Relaxed structures: VWP2

In VWP2, every W atom was replaced by Nb, Mo or Ta. Each began in the structure of VWP2, and the atoms and the lattice relaxed within its symmetry.

VWP2 (Pmc21), relaxed in PBEsol (our DFT code):
{"group": "Pmc2_1", "cell": {"a": 3.176, "b": 6.179, "c": 5.539}, "sites": [["P", "2a", 0, 0.3039, 0.6734], ["P", "2b", 0.5, 0.1759, 0.3073], ["V", "2a", 0, 0.0621, 0.0005], ["W", "2b", 0.5, 0.4381, 0.984]]}

VWP2 (Pmc21), relaxed in LDA (GPAW):
{"group": "Pmc2_1", "cell": {"a": 3.161, "b": 6.141, "c": 5.517}, "sites": [["P", "2a", 0, 0.3044, 0.6748], ["P", "2b", 0.5, 0.1753, 0.3059], ["V", "2a", 0, 0.062, 0.0004], ["W", "2b", 0.5, 0.4383, 0.9841]]}

VWP2 (Pmc21), relaxed in N12 (VASP):
{"group": "Pmc2_1", "cell": {"a": 3.121, "b": 6.185, "c": 5.486}, "sites": [["P", "2a", 0, 0.2994, 0.6699], ["P", "2b", 0.5, 0.1776, 0.3103], ["V", "2a", 0, 0.0609, 0.0006], ["W", "2b", 0.5, 0.4394, 0.9843]]}

VWP2 (Pmc21), relaxed in r2SCAN+SOC (our DFT code):
{"group": "Pmc2_1", "cell": {"a": 3.238, "b": 6.158, "c": 5.595}, "sites": [["P", "2a", 0, 0.3092, 0.679], ["P", "2b", 0.5, 0.1734, 0.3019], ["V", "2a", 0, 0.0624, 0.0006], ["W", "2b", 0.5, 0.4379, 0.9837]]}

VWP2 (Pmc21), relaxed in HSE06 (our DFT code):
{"group": "Pmc2_1", "cell": {"a": 3.218, "b": 6.116, "c": 5.557}, "sites": [["P", "2a", 0, 0.3072, 0.6749], ["P", "2b", 0.5, 0.1726, 0.3057], ["V", "2a", 0, 0.0651, 0.0019], ["W", "2b", 0.5, 0.4352, 0.9827]]}

VNbP2 (Pmc21), relaxed in PBEsol (our DFT code):
{"group": "Pmc2_1", "cell": {"a": 3.185, "b": 6.328, "c": 5.702}, "sites": [["Nb", "2b", 0.5, 0.4418, 0.9878], ["P", "2a", 0, 0.2958, 0.6812], ["P", "2b", 0.5, 0.1684, 0.2981], ["V", "2a", 0, 0.0592, 0.9981]]}

VNbP2 (Pmc21), relaxed in N12 (VASP):
{"group": "Pmc2_1", "cell": {"a": 3.116, "b": 6.337, "c": 5.612}, "sites": [["Nb", "2b", 0.5, 0.4431, 0.9866], ["P", "2a", 0, 0.2904, 0.6762], ["P", "2b", 0.5, 0.1714, 0.3032], ["V", "2a", 0, 0.0585, 0.9992]]}

VNbP2 (Pmc21), relaxed in r2SCAN+SOC (our DFT code):
{"group": "Pmc2_1", "cell": {"a": 3.288, "b": 6.261, "c": 5.807}, "sites": [["Nb", "2b", 0.5, 0.4427, 0.9891], ["P", "2a", 0, 0.3043, 0.6909], ["P", "2b", 0.5, 0.1622, 0.2882], ["V", "2a", 0, 0.0579, 0.997]]}

VNbP2 (Pmc21), relaxed in HSE06 (our DFT code):
{"group": "Pmc2_1", "cell": {"a": 3.228, "b": 6.266, "c": 5.727}, "sites": [["Nb", "2b", 0.5, 0.4379, 0.9884], ["P", "2a", 0, 0.2995, 0.682], ["P", "2b", 0.5, 0.1645, 0.2972], ["V", "2a", 0, 0.0625, 0.9976]]}

VMoP2 (Pmc21), relaxed in PBEsol (our DFT code):
{"group": "Pmc2_1", "cell": {"a": 3.164, "b": 6.19, "c": 5.532}, "sites": [["Mo", "2b", 0.5, 0.4377, 0.9833], ["P", "2a", 0, 0.3047, 0.6744], ["P", "2b", 0.5, 0.1777, 0.3075], ["V", "2a", 0, 0.0605, 0]]}

VMoP2 (Pmc21), relaxed in N12 (VASP):
{"group": "Pmc2_1", "cell": {"a": 3.105, "b": 6.198, "c": 5.473}, "sites": [["Mo", "2b", 0.5, 0.439, 0.9834], ["P", "2a", 0, 0.3001, 0.6701], ["P", "2b", 0.5, 0.1799, 0.3113], ["V", "2a", 0, 0.0599, 0.0003]]}

VMoP2 (Pmc21), relaxed in r2SCAN+SOC (our DFT code):
{"group": "Pmc2_1", "cell": {"a": 3.229, "b": 6.174, "c": 5.598}, "sites": [["Mo", "2b", 0.5, 0.4372, 0.9829], ["P", "2a", 0, 0.3094, 0.6806], ["P", "2b", 0.5, 0.1747, 0.3017], ["V", "2a", 0, 0.0601, 0]]}

VMoP2 (Pmc21), relaxed in HSE06 (our DFT code):
{"group": "Pmc2_1", "cell": {"a": 3.199, "b": 6.126, "c": 5.547}, "sites": [["Mo", "2b", 0.5, 0.4344, 0.9816], ["P", "2a", 0, 0.308, 0.6758], ["P", "2b", 0.5, 0.1752, 0.3069], ["V", "2a", 0, 0.063, 0.0009]]}

VTaP2 (Pmc21), relaxed in PBEsol (our DFT code):
{"group": "Pmc2_1", "cell": {"a": 3.196, "b": 6.286, "c": 5.708}, "sites": [["P", "2a", 0, 0.2982, 0.6814], ["P", "2b", 0.5, 0.168, 0.2973], ["Ta", "2b", 0.5, 0.441, 0.9881], ["V", "2a", 0, 0.0599, 0.9984]]}

VTaP2 (Pmc21), relaxed in LDA (GPAW):
{"group": "Pmc2_1", "cell": {"a": 3.182, "b": 6.246, "c": 5.68}, "sites": [["P", "2a", 0, 0.2987, 0.6826], ["P", "2b", 0.5, 0.1675, 0.2961], ["Ta", "2b", 0.5, 0.4416, 0.9881], ["V", "2a", 0, 0.0594, 0.9984]]}

VTaP2 (Pmc21), relaxed in N12 (VASP):
{"group": "Pmc2_1", "cell": {"a": 3.127, "b": 6.296, "c": 5.624}, "sites": [["P", "2a", 0, 0.2928, 0.6775], ["P", "2b", 0.5, 0.171, 0.3014], ["Ta", "2b", 0.5, 0.4428, 0.9871], ["V", "2a", 0, 0.0583, 0.9992]]}

VTaP2 (Pmc21), relaxed in r2SCAN+SOC (our DFT code):
{"group": "Pmc2_1", "cell": {"a": 3.285, "b": 6.229, "c": 5.792}, "sites": [["P", "2a", 0, 0.3065, 0.6886], ["P", "2b", 0.5, 0.1634, 0.2899], ["Ta", "2b", 0.5, 0.4412, 0.989], ["V", "2a", 0, 0.06, 0.9978]]}

VTaP2 (Pmc21), relaxed in HSE06 (our DFT code):
{"group": "Pmc2_1", "cell": {"a": 3.253, "b": 6.209, "c": 5.752}, "sites": [["P", "2a", 0, 0.3032, 0.6831], ["P", "2b", 0.5, 0.1625, 0.2948], ["Ta", "2b", 0.5, 0.437, 0.9888], ["V", "2a", 0, 0.0633, 0.9984]]}

VNbP2 (Pmc21), held on the lattice of VWP2, relaxed in r2SCAN (our DFT code):
{"group": "Pmc2_1", "cell": {"a": 3.237, "b": 6.159, "c": 5.595}, "sites": [["Nb", "2b", 0.5, 0.4394, 0.9865], ["P", "2a", 0, 0.2995, 0.6784], ["P", "2b", 0.5, 0.1646, 0.301], ["V", "2a", 0, 0.0615, 0.9994]]}

VNbP2 (Pmc21), held on the lattice of VWP2, relaxed in PBEsol (our DFT code):
{"group": "Pmc2_1", "cell": {"a": 3.176, "b": 6.179, "c": 5.54}, "sites": [["Nb", "2b", 0.5, 0.439, 0.9858], ["P", "2a", 0, 0.2949, 0.6733], ["P", "2b", 0.5, 0.1676, 0.3062], ["V", "2a", 0, 0.0625, 0.9999]]}

VNbP2 (Pmc21), held on the lattice of VWP2, relaxed in N12 (VASP):
{"group": "Pmc2_1", "cell": {"a": 3.121, "b": 6.185, "c": 5.486}, "sites": [["Nb", "2b", 0.5, 0.4409, 0.9852], ["P", "2a", 0, 0.2907, 0.6706], ["P", "2b", 0.5, 0.1696, 0.3087], ["V", "2a", 0, 0.0614, 0.0007]]}

VNbP2 (Pmc21), held on the lattice of VWP2, relaxed in r2SCAN+SOC (our DFT code):
{"group": "Pmc2_1", "cell": {"a": 3.238, "b": 6.158, "c": 5.595}, "sites": [["Nb", "2b", 0.5, 0.4393, 0.9865], ["P", "2a", 0, 0.2995, 0.6783], ["P", "2b", 0.5, 0.1646, 0.3011], ["V", "2a", 0, 0.0616, 0.9994]]}

VNbP2 (Pmc21), held on the lattice of VWP2, relaxed in HSE06 (our DFT code):
{"group": "Pmc2_1", "cell": {"a": 3.219, "b": 6.114, "c": 5.558}, "sites": [["Nb", "2b", 0.5, 0.4357, 0.9861], ["P", "2a", 0, 0.2984, 0.674], ["P", "2b", 0.5, 0.1644, 0.3055], ["V", "2a", 0, 0.0648, 0.9996]]}
